Relaxed crystal structures

Pb2Zr3O8 (C2/m), relaxed in r2SCAN:
{"group": "C2/m", "cell": {"a": 12.366, "b": 6.479, "c": 5.554, "beta": 110.28}, "sites": [["Pb", "4i", 0.2993, 0, 0.8491], ["Zr", "2a", 0, 0, 0], ["Zr", "4h", 0, 0.2585, 0.5], ["O", "4i", 0.0878, 0, 0.3989], ["O", "4i", 0.4011, 0, 0.5521], ["O", "8j", 0.0954, 0.2297, 0.8939]]}
